Relaxed structures from a DFT study of the Σ13 (431)[-111] symmetric tilt grain boundary in fluorite NiSi2

They can include metastable forms and reference structures, such as a clean host or a free molecule. Learned potentials proposed many of the starting structures, and made any amorphous part.

One form of the boundary (48 Ni and 96 Si atoms), relaxed in r2SCAN:
144
Lattice="9.329 0 0 3.1097 7.9281 0 0 0 26.1535" pbc="T T T"
Si 8.569 7.425 0.003
Ni 10.891 7.439 0.036
Ni 4.694 1.664 0.425
Si 2.362 1.673 0.473
Si 7.011 1.669 0.516
Ni 1.59 3.79 1.006
Si 3.923 3.794 0.988
Si 8.588 3.769 0.99
Si 5.488 5.967 1.484
Ni 7.822 5.862 1.576
Si 10.152 5.888 1.607
Si 3.885 0.101 1.967
Ni 1.545 0.162 2.041
Si 8.563 0.118 2.125
Si 5.453 2.284 2.593
Ni 7.867 2.286 2.597
Si 10.203 2.319 2.672
Ni 4.76 4.471 2.982
Si 2.45 4.384 3.157
Si 7.026 4.379 3.228
Si 3.914 6.527 3.624
Si 8.574 6.386 3.738
Ni 10.885 6.495 3.715
Ni 4.709 0.581 3.96
Si 6.99 0.749 4.107
Si 2.4 0.812 4.149
Si 8.664 2.978 4.713
Ni 1.698 2.963 4.781
Si 5.353 4.987 5.215
Ni 7.721 4.956 5.468
Si 10.154 5.019 5.509
Si 6.964 7.148 5.624
Ni 4.597 7.157 5.704
Si 11.619 7.188 5.792
Si 5.349 1.53 5.932
Si 3.804 3.306 5.967
Ni 7.723 1.498 6.131
Si 0.738 1.449 6.198
Si 6.876 3.462 7.28
Ni 4.622 0.093 7.547
Si 2.397 0.206 7.537
Si 6.841 0.024 7.557
Si 8.445 5.781 7.6
Ni 10.865 5.869 7.642
Si 3.939 6.041 7.71
Si 2.363 3.787 8.205
Ni 4.667 3.885 8.245
Si 0.86 1.79 8.708
Ni 7.846 1.695 8.762
Si 5.426 1.778 8.889
Si 11.645 7.433 9.335
Si 6.955 7.45 9.539
Ni 4.602 7.508 9.497
Si 5.49 5.325 9.808
Si 10.122 5.321 9.796
Ni 7.824 5.349 9.864
Si 8.549 3.219 10.314
Si 3.907 3.269 10.337
Ni 1.59 3.225 10.449
Si 7.008 1.11 10.855
Si 2.33 1.111 10.998
Ni 4.667 1.137 11.022
Si 8.548 6.879 11.424
Ni 10.856 6.878 11.449
Si 3.865 6.889 11.526
Si 7.001 4.719 11.914
Si 2.334 4.76 11.989
Ni 4.666 4.772 11.966
Ni 7.765 2.582 12.47
Si 10.08 2.607 12.499
Si 5.433 2.657 12.544
Si 8.546 0.469 13.027
Ni 1.547 0.489 13.112
Si 3.87 0.503 13.08
Ni 7.745 6.264 13.501
Si 10.076 6.255 13.55
Si 5.428 6.259 13.593
Si 8.516 4.134 14.064
Ni 10.849 4.138 14.083
Si 3.851 4.159 14.067
Si 6.951 1.961 14.56
Si 2.286 2.04 14.684
Ni 4.616 2.066 14.653
Si 8.554 7.827 15.044
Ni 10.894 7.767 15.117
Si 3.876 7.811 15.202
Si 2.235 5.61 15.749
Ni 4.572 5.642 15.674
Si 6.986 5.644 15.67
Ni 7.678 3.457 16.058
Si 9.988 3.544 16.234
Si 5.413 3.549 16.304
Si 8.525 1.401 16.701
Ni 1.553 1.433 16.791
Si 3.865 1.542 16.815
Ni 7.73 7.347 17.037
Si 10.039 7.116 17.226
Si 5.449 7.18 17.183
Si 3.775 4.95 17.79
Ni 10.741 4.965 17.858
Si 7.085 2.941 18.292
Ni 4.717 2.972 18.545
Si 2.285 2.909 18.585
Si 5.475 0.78 18.701
Ni 7.842 0.771 18.781
Si 0.82 0.74 18.869
Si 8.635 4.622 19.044
Si 7.09 6.398 19.008
Ni 4.716 6.43 19.208
Si 11.7 6.479 19.275
Si 5.563 4.466 20.357
Si 10.042 7.722 20.613
Ni 7.817 7.835 20.624
Si 5.597 7.904 20.634
Ni 1.574 2.059 20.719
Si 3.993 2.147 20.676
Si 8.5 1.887 20.787
Ni 7.771 4.043 21.322
Si 10.076 4.141 21.282
Si 11.578 6.138 21.785
Ni 4.593 6.233 21.839
Si 7.012 6.15 21.966
Si 0.793 0.495 22.411
Ni 7.837 0.42 22.574
Si 5.484 0.478 22.616
Si 2.317 2.608 22.873
Ni 4.614 2.579 22.94
Si 6.949 2.603 22.885
Si 3.89 4.709 23.391
Si 8.531 4.659 23.414
Ni 10.849 4.703 23.525
Si 5.431 6.818 23.931
Ni 7.771 6.791 24.099
Si 10.108 6.817 24.075
Si 3.891 1.05 24.501
Ni 1.582 1.051 24.526
Si 8.574 1.039 24.603
Si 5.437 3.209 24.99
Ni 7.772 3.156 25.043
Si 10.105 3.168 25.066
Ni 4.674 5.346 25.547
Si 2.358 5.321 25.576
Si 7.005 5.271 25.621
Si 3.892 7.459 26.104

One form of the boundary (48 Ni and 96 Si atoms), relaxed in r2SCAN:
144
Lattice="9.329 0 0 3.1097 7.9281 0 0 0 26.1592" pbc="T T T"
Ni 3.138 2.576 0.427
Si 5.455 2.595 0.422
Si 10.137 2.629 0.367
Si 7.038 4.739 0.929
Ni 9.37 4.743 0.947
Si 2.381 4.706 1.01
Si 8.574 6.864 1.41
Si 3.935 6.864 1.497
Ni 6.245 6.854 1.481
Si 7.036 1.086 1.936
Ni 9.372 1.114 1.899
Si 2.389 1.095 2.051
Ni 6.292 3.203 2.459
Si 3.92 3.206 2.594
Si 8.613 3.248 2.587
Ni 3.217 5.344 3.059
Si 5.52 5.288 3.146
Si 10.206 5.304 3.114
Si 11.665 7.438 3.397
Ni 9.31 7.473 3.444
Si 7.022 7.408 3.595
Si 0.812 1.774 4.023
Ni 3.214 1.677 4.148
Si 5.559 1.774 4.198
Si 7.074 3.75 4.692
Ni 9.409 3.869 4.661
Si 8.641 5.98 5.241
Si 3.821 5.797 5.317
Ni 6.246 5.842 5.306
Ni 9.313 0.125 5.387
Si 7.079 0.193 5.404
Si 5.33 7.924 5.356
Si 2.214 3.425 5.72
Si 5.444 1.445 6.728
Ni 3.127 1.458 6.789
Si 0.762 1.629 6.864
Si 6.973 7.16 7.142
Ni 9.274 7.107 7.229
Si 11.635 7.143 7.284
Si 5.523 4.981 7.431
Si 10.054 4.913 7.496
Ni 3.108 4.972 7.459
Si 3.962 2.967 8.229
Si 8.588 2.961 8.169
Ni 6.29 2.907 8.263
Si 2.32 0.753 8.797
Si 6.999 0.753 8.786
Ni 9.327 0.705 8.897
Si 3.887 6.456 9.172
Ni 6.189 6.513 9.227
Si 8.543 6.52 9.294
Si 2.345 4.411 9.679
Si 7.025 4.424 9.794
Ni 9.365 4.418 9.854
Ni 3.123 2.295 10.347
Si 5.452 2.292 10.316
Si 10.099 2.291 10.369
Si 3.865 0.132 10.809
Ni 6.186 0.148 10.892
Si 8.527 0.132 10.922
Ni 3.11 5.904 11.32
Si 5.434 5.916 11.337
Si 10.107 5.941 11.397
Si 3.877 3.8 11.921
Ni 6.217 3.805 11.911
Si 8.55 3.812 11.93
Si 2.305 1.678 12.44
Si 6.98 1.68 12.46
Ni 9.309 1.682 12.49
Si 3.86 7.445 12.919
Ni 6.189 7.454 12.902
Si 8.518 7.468 12.985
Si 2.301 5.299 13.447
Si 6.984 5.333 13.502
Ni 9.301 5.352 13.506
Ni 3.068 3.186 14.027
Si 5.401 3.189 14.008
Si 10.057 3.223 14.089
Si 3.864 1.064 14.489
Ni 6.194 1.074 14.56
Si 8.503 1.064 14.577
Ni 3.067 6.815 14.979
Si 5.403 6.842 15.016
Si 10.05 6.833 15.131
Ni 6.146 4.725 15.539
Si 3.826 4.68 15.667
Si 8.518 4.722 15.674
Ni 9.221 2.584 16.138
Si 2.233 2.624 16.194
Si 6.919 2.64 16.226
Si 0.773 0.49 16.476
Ni 3.128 0.455 16.524
Si 5.416 0.52 16.675
Si 11.627 6.154 17.102
Ni 9.224 6.251 17.228
Si 6.879 6.154 17.278
Ni 3.03 4.059 17.74
Si 5.365 4.178 17.771
Si 3.798 1.948 18.32
Si 7.109 0.004 18.435
Ni 6.192 2.086 18.385
Si 8.618 2.131 18.397
Si 5.36 7.735 18.483
Ni 3.125 7.803 18.467
Si 10.225 4.503 18.8
Si 6.994 6.483 19.807
Si 11.676 6.299 19.944
Ni 9.312 6.47 19.869
Si 5.466 0.768 20.222
Ni 3.164 0.821 20.308
Si 0.804 0.785 20.364
Si 6.915 2.948 20.511
Ni 9.33 2.956 20.539
Si 2.385 3.016 20.576
Si 3.851 4.967 21.249
Ni 6.148 5.021 21.342
Si 8.477 4.961 21.309
Si 5.439 7.175 21.865
Si 10.118 7.175 21.877
Ni 3.112 7.223 21.976
Ni 6.249 1.415 22.307
Si 8.551 1.472 22.252
Si 3.896 1.409 22.374
Si 10.094 3.517 22.759
Ni 3.074 3.51 22.934
Si 5.414 3.504 22.873
Si 2.34 5.638 23.449
Si 6.987 5.636 23.395
Ni 9.316 5.633 23.427
Si 8.574 7.796 23.889
Si 3.911 7.797 24.002
Ni 6.252 7.78 23.972
Si 7.005 2.013 24.417
Ni 9.328 2.024 24.4
Si 2.331 1.987 24.477
Si 3.889 4.116 25.009
Ni 6.221 4.124 24.991
Si 8.562 4.128 25.001
Si 5.459 6.248 25.54
Si 10.133 6.25 25.519
Ni 3.13 6.246 25.57
Ni 6.25 0.474 25.982
Si 8.578 0.483 25.998
Si 3.921 0.46 26.065

One form of the boundary (48 Ni and 96 Si atoms), relaxed in r2SCAN:
144
Lattice="9.329 0 0 3.1097 7.9281 0 0 0 26.0986" pbc="T T T"
Ni 3.114 2.606 0.426
Si 5.429 2.626 0.438
Si 10.111 2.649 0.362
Si 7.005 4.755 0.938
Si 2.353 4.736 1.007
Ni 9.34 4.758 0.957
Si 8.549 6.879 1.436
Si 3.911 6.901 1.498
Ni 6.223 6.872 1.495
Ni 9.306 1.133 1.879
Si 2.318 1.106 2.013
Si 6.988 1.119 1.967
Ni 6.269 3.236 2.506
Si 3.881 3.242 2.592
Si 8.617 3.254 2.584
Ni 3.19 5.389 3.058
Si 10.195 5.369 3.088
Si 5.481 5.319 3.164
Si 11.626 7.489 3.41
Ni 9.295 7.506 3.48
Si 7.017 7.444 3.598
Si 0.759 1.745 4.023
Ni 3.09 1.681 4.074
Si 5.349 1.724 4.09
Si 7.215 3.915 4.592
Ni 9.521 3.904 4.62
Si 3.892 5.771 5.321
Ni 6.298 5.887 5.285
Si 8.67 5.996 5.262
Ni 0.033 0.048 5.38
Si 5.357 7.926 5.359
Si 7.103 0.198 5.492
Si 2.234 3.41 5.748
Si 6.459 2.346 6.097
Ni 3.049 1.468 6.783
Si 0.751 1.615 6.824
Si 7.06 7.239 7.136
Ni 9.352 6.965 7.249
Si 11.666 7.094 7.273
Si 5.58 5.038 7.439
Si 10.126 4.829 7.481
Ni 3.188 4.945 7.452
Si 4.026 2.893 8.193
Ni 6.336 2.929 8.232
Si 8.626 2.911 8.209
Si 6.986 0.713 8.728
Si 2.362 0.755 8.783
Ni 9.35 0.692 8.869
Si 3.93 6.448 9.148
Ni 6.229 6.519 9.231
Si 8.576 6.498 9.292
Si 2.412 4.374 9.641
Si 7.067 4.424 9.774
Ni 9.421 4.385 9.842
Si 5.478 2.269 10.267
Ni 3.149 2.275 10.36
Si 10.136 2.257 10.356
Si 3.902 0.12 10.803
Ni 6.218 0.134 10.886
Si 8.542 0.117 10.884
Ni 3.14 5.891 11.288
Si 5.467 5.902 11.324
Si 10.139 5.924 11.367
Si 3.912 3.787 11.901
Ni 6.252 3.785 11.881
Si 8.584 3.781 11.901
Si 2.337 1.649 12.428
Si 7.005 1.662 12.441
Ni 9.333 1.652 12.469
Si 3.904 7.426 12.877
Ni 6.23 7.431 12.906
Si 8.549 7.447 12.967
Si 2.328 5.279 13.411
Si 7.01 5.303 13.488
Ni 9.324 5.322 13.476
Ni 3.099 3.171 14.006
Si 5.433 3.173 13.987
Si 10.086 3.192 14.056
Si 3.89 1.05 14.485
Si 8.528 1.027 14.548
Ni 6.216 1.057 14.544
Ni 3.133 6.795 14.928
Si 5.45 6.809 15.016
Si 10.121 6.822 15.062
Si 3.822 4.674 15.633
Ni 6.169 4.692 15.555
Si 8.557 4.686 15.642
Ni 9.249 2.539 16.107
Si 2.244 2.559 16.137
Si 6.958 2.609 16.214
Si 0.813 0.439 16.459
Ni 3.144 0.422 16.529
Si 5.422 0.484 16.647
Si 7.09 6.204 17.139
Ni 9.349 6.247 17.124
Si 11.68 6.183 17.072
Si 5.224 4.013 17.641
Ni 2.918 4.024 17.669
Si 3.768 1.932 18.312
Ni 6.141 2.041 18.335
Si 7.081 0.002 18.408
Si 8.547 2.157 18.37
Ni 12.406 7.88 18.429
Si 5.336 7.73 18.542
Si 10.205 4.518 18.797
Si 5.979 5.582 19.146
Ni 9.389 6.46 19.832
Si 11.687 6.313 19.873
Si 5.378 0.689 20.185
Si 0.772 0.834 20.322
Ni 3.087 0.963 20.298
Si 6.859 2.89 20.488
Ni 9.251 2.983 20.501
Si 2.313 3.099 20.53
Si 8.412 5.035 21.242
Si 3.813 5.017 21.258
Ni 6.102 4.999 21.282
Si 5.453 7.215 21.777
Si 10.077 7.173 21.832
Ni 3.089 7.236 21.919
Si 8.508 1.48 22.198
Si 3.863 1.43 22.341
Ni 6.21 1.409 22.28
Si 10.027 3.554 22.69
Si 5.372 3.504 22.823
Ni 3.018 3.543 22.891
Si 6.961 5.659 23.317
Si 2.303 5.671 23.406
Ni 9.289 5.653 23.409
Si 3.896 7.811 23.933
Ni 6.221 7.794 23.935
Si 8.537 7.808 23.853
Ni 9.299 2.037 24.338
Si 2.3 2.004 24.416
Si 6.972 2.026 24.374
Ni 6.187 4.143 24.93
Si 3.855 4.147 24.951
Si 8.527 4.141 24.951
Ni 3.106 6.276 25.518
Si 5.433 6.266 25.491
Si 10.101 6.279 25.477
Si 8.534 0.502 25.927
Si 3.89 0.481 26.016
Ni 6.209 0.497 25.955

One form of the boundary (48 Ni and 96 Si atoms), relaxed in r2SCAN:
144
Lattice="9.329 0 0 3.1097 7.9281 0 0 0 25.8719" pbc="T T T"
Si 8.551 7.438 0.032
Si 2.336 1.675 0.456
Ni 4.662 1.699 0.45
Si 6.977 1.663 0.46
Ni 1.592 3.8 1.023
Si 8.566 3.784 0.993
Si 3.932 3.821 1.112
Ni 7.769 5.865 1.571
Si 10.113 5.893 1.571
Si 5.414 5.829 1.681
Si 3.856 0.096 1.956
Ni 1.527 0.153 1.993
Si 8.548 0.109 2.086
Ni 7.763 2.268 2.521
Si 10.1 2.291 2.582
Si 5.363 2.418 2.667
Si 2.633 4.337 3.206
Si 6.899 4.375 3.193
Si 3.927 6.449 3.568
Si 8.569 6.413 3.69
Ni 10.89 6.463 3.655
Ni 4.684 0.616 3.963
Si 6.98 0.707 4.046
Si 2.377 0.779 4.062
Ni 4.091 3.014 4.591
Si 8.592 2.967 4.608
Ni 1.555 2.896 4.658
Ni 7.696 4.949 5.345
Si 10.13 4.997 5.395
Si 5.29 4.746 5.632
Ni 4.611 7.127 5.629
Si 6.954 7.084 5.558
Si 11.631 7.195 5.7
Si 5.392 1.658 5.917
Si 0.65 1.406 6.139
Ni 7.711 1.51 6.059
Si 2.936 2.545 6.464
Si 7.009 3.468 7.221
Ni 4.752 0.016 7.431
Si 2.527 0.316 7.356
Si 8.531 5.731 7.464
Ni 10.933 5.864 7.533
Si 10.032 7.927 7.471
Si 3.977 5.977 7.573
Ni 4.832 3.866 8.083
Si 2.47 3.91 8.239
Si 0.764 1.703 8.637
Ni 7.798 1.694 8.736
Si 5.46 1.729 8.779
Si 11.691 7.451 9.218
Ni 4.658 7.487 9.284
Si 6.996 7.454 9.397
Si 5.523 5.33 9.677
Ni 7.836 5.343 9.736
Si 10.121 5.322 9.667
Si 3.964 3.238 10.19
Si 8.566 3.218 10.237
Ni 1.614 3.201 10.255
Si 2.341 1.089 10.834
Si 6.999 1.105 10.812
Ni 4.659 1.111 10.907
Si 3.898 6.878 11.35
Si 8.577 6.869 11.306
Ni 10.894 6.864 11.289
Si 2.331 4.736 11.847
Si 7.006 4.711 11.795
Ni 4.655 4.754 11.798
Si 5.458 2.646 12.411
Ni 7.788 2.601 12.413
Si 10.105 2.608 12.351
Ni 1.569 0.482 12.922
Si 8.571 0.467 12.872
Si 3.888 0.49 12.968
Ni 7.776 6.229 13.386
Si 5.462 6.265 13.396
Si 10.103 6.253 13.392
Si 3.873 4.145 13.929
Si 8.507 4.107 14.048
Ni 10.847 4.128 13.959
Si 2.326 2.035 14.506
Ni 4.67 2.063 14.507
Si 7.024 2.099 14.617
Si 8.582 7.833 14.892
Ni 10.912 7.775 14.929
Si 3.89 7.819 15.022
Si 2.339 5.637 15.518
Ni 4.676 5.661 15.457
Si 7.076 5.51 15.603
Si 5.54 3.553 16.129
Si 9.805 3.591 16.142
Si 8.511 1.479 16.504
Ni 1.548 1.465 16.591
Si 3.87 1.515 16.626
Ni 7.754 7.312 16.899
Si 10.062 7.149 16.998
Si 5.459 7.222 16.982
Ni 8.348 4.914 17.527
Si 3.847 4.961 17.544
Ni 10.884 5.032 17.593
Si 2.308 2.931 18.331
Ni 4.743 2.979 18.281
Si 5.485 0.844 18.494
Si 0.808 0.733 18.636
Ni 7.828 0.801 18.565
Si 7.149 3.182 18.568
Si 7.046 6.27 18.853
Ni 4.727 6.418 18.995
Si 11.788 6.522 19.074
Si 9.503 5.383 19.4
Si 5.429 4.46 20.157
Si 9.911 7.612 20.291
Si 2.406 0.001 20.407
Si 3.907 2.197 20.4
Ni 7.687 7.912 20.367
Si 8.462 1.952 20.509
Ni 1.506 2.064 20.469
Ni 7.606 4.062 21.019
Si 9.968 4.018 21.175
Si 11.675 6.225 21.573
Ni 4.641 6.234 21.672
Si 6.978 6.199 21.715
Ni 7.781 0.441 22.22
Si 0.748 0.477 22.154
Si 5.442 0.474 22.333
Si 2.318 2.606 22.603
Si 6.915 2.598 22.613
Ni 4.603 2.586 22.672
Si 8.474 4.69 23.126
Si 3.872 4.71 23.173
Ni 10.824 4.727 23.19
Si 5.44 6.823 23.748
Ni 7.78 6.817 23.843
Si 10.097 6.839 23.77
Ni 1.545 1.065 24.225
Si 3.861 1.06 24.242
Si 8.54 1.05 24.286
Si 5.433 3.217 24.731
Ni 7.783 3.174 24.734
Si 10.108 3.192 24.783
Si 2.333 5.32 25.287
Ni 4.651 5.327 25.349
Si 6.98 5.282 25.347
Si 3.868 7.461 25.808
Ni 10.87 7.446 25.858

The cleaved cell (48 Ni and 96 Si atoms), relaxed in r2SCAN:
144
Lattice="9.329 0 0 3.1097 7.9281 0 0 0 39.0986" pbc="T T F"
Si 0.806 1.209 7.037
Ni 3.122 1.199 7.12
Si 5.429 1.284 7.067
Si 7.015 7.026 7.537
Si 11.762 7.211 7.506
Ni 9.37 7.102 7.592
Si 5.552 5.045 7.963
Si 10.168 4.953 7.989
Ni 3.206 5.049 8.058
Si 8.714 2.891 8.345
Si 3.97 2.896 8.382
Ni 6.365 2.878 8.536
Si 7.076 0.734 9.028
Si 2.364 0.697 9.105
Ni 9.389 0.74 9.249
Si 3.951 6.512 9.582
Si 8.59 6.502 9.586
Ni 6.263 6.518 9.736
Si 2.364 4.398 10.05
Si 7.048 4.378 10.097
Ni 9.369 4.396 10.186
Ni 3.172 2.282 10.634
Si 5.502 2.286 10.574
Si 10.15 2.294 10.675
Ni 6.249 0.138 11.183
Si 8.575 0.135 11.232
Si 3.93 0.151 11.189
Ni 3.121 5.904 11.693
Si 5.457 5.9 11.743
Si 10.128 5.926 11.709
Si 3.911 3.783 12.223
Ni 6.239 3.772 12.25
Si 8.565 3.788 12.236
Si 2.352 1.662 12.736
Si 7.019 1.66 12.766
Ni 9.357 1.677 12.811
Si 3.912 7.45 13.248
Ni 6.235 7.458 13.294
Si 8.557 7.46 13.283
Si 2.315 5.294 13.78
Si 7.001 5.311 13.833
Ni 9.314 5.33 13.817
Ni 3.097 3.178 14.336
Si 5.432 3.172 14.339
Si 10.086 3.204 14.405
Si 3.896 1.069 14.847
Si 8.542 1.048 14.888
Ni 6.227 1.056 14.875
Ni 3.13 6.816 15.292
Si 5.451 6.829 15.384
Si 10.12 6.827 15.407
Ni 6.162 4.701 15.901
Si 3.82 4.687 15.97
Si 8.552 4.699 15.984
Si 2.25 2.573 16.477
Ni 9.25 2.555 16.463
Si 6.959 2.618 16.551
Si 0.818 0.456 16.814
Ni 3.15 0.444 16.893
Si 5.429 0.493 16.987
Si 11.674 6.201 17.425
Si 7.083 6.215 17.482
Ni 9.342 6.253 17.471
Ni 2.92 4.042 18.01
Si 5.226 4.026 17.985
Si 3.772 1.95 18.667
Ni 6.145 2.053 18.67
Si 8.55 2.181 18.733
Si 7.08 0.011 18.753
Ni 12.405 7.899 18.782
Si 5.337 7.748 18.899
Si 10.198 4.519 19.14
Si 5.977 5.593 19.494
Si 11.685 6.314 20.21
Ni 9.387 6.468 20.178
Si 5.38 0.705 20.527
Si 0.776 0.855 20.673
Ni 3.09 0.98 20.652
Si 6.864 2.904 20.826
Ni 9.253 2.994 20.879
Si 2.311 3.111 20.897
Si 3.809 5.023 21.609
Ni 6.098 5.008 21.625
Si 8.41 5.048 21.595
Si 5.46 7.23 22.125
Si 10.078 7.183 22.175
Ni 3.094 7.247 22.251
Ni 6.217 1.426 22.613
Si 8.515 1.483 22.57
Si 3.868 1.446 22.693
Si 10.028 3.559 23.064
Si 5.375 3.518 23.173
Ni 3.018 3.557 23.257
Si 2.303 5.692 23.744
Si 6.96 5.67 23.661
Ni 9.288 5.662 23.756
Si 8.554 7.826 24.197
Si 3.904 7.825 24.269
Ni 6.237 7.809 24.279
Si 6.978 2.038 24.712
Ni 9.302 2.035 24.726
Si 2.3 2.008 24.776
Si 8.524 4.145 25.299
Si 3.857 4.164 25.31
Ni 6.186 4.161 25.273
Ni 3.109 6.309 25.836
Si 5.436 6.291 25.841
Si 10.104 6.284 25.822
Ni 6.237 0.511 26.282
Si 3.901 0.489 26.372
Si 8.564 0.518 26.352
Ni 3.113 2.602 26.872
Si 5.437 2.619 26.864
Si 10.112 2.63 26.864
Si 2.331 4.739 27.373
Ni 9.325 4.748 27.391
Si 7.004 4.763 27.387
Si 3.911 6.922 27.931
Ni 6.229 6.892 27.944
Si 8.558 6.901 27.869
Si 7.031 1.133 28.418
Si 2.379 1.12 28.543
Ni 9.378 1.132 28.461
Ni 6.243 3.231 28.909
Si 3.921 3.219 29.018
Si 8.568 3.244 29.046
Ni 3.133 5.357 29.38
Si 5.463 5.334 29.53
Si 10.151 5.354 29.513
Ni 9.374 7.51 29.848
Si 11.676 7.469 29.993
Si 7.062 7.502 30.086
Ni 3.24 1.72 30.581
Si 0.842 1.746 30.723
Si 5.591 1.735 30.761
Ni 9.404 3.896 31.04
Si 7.04 3.793 31.11
Si 2.42 3.886 31.152
Ni 6.242 5.943 31.521
Si 3.886 5.87 31.575
Si 8.636 6.052 31.598
Ni 9.322 0.046 31.979
Si 2.299 0.124 32.037
Si 7.008 0.051 32.061
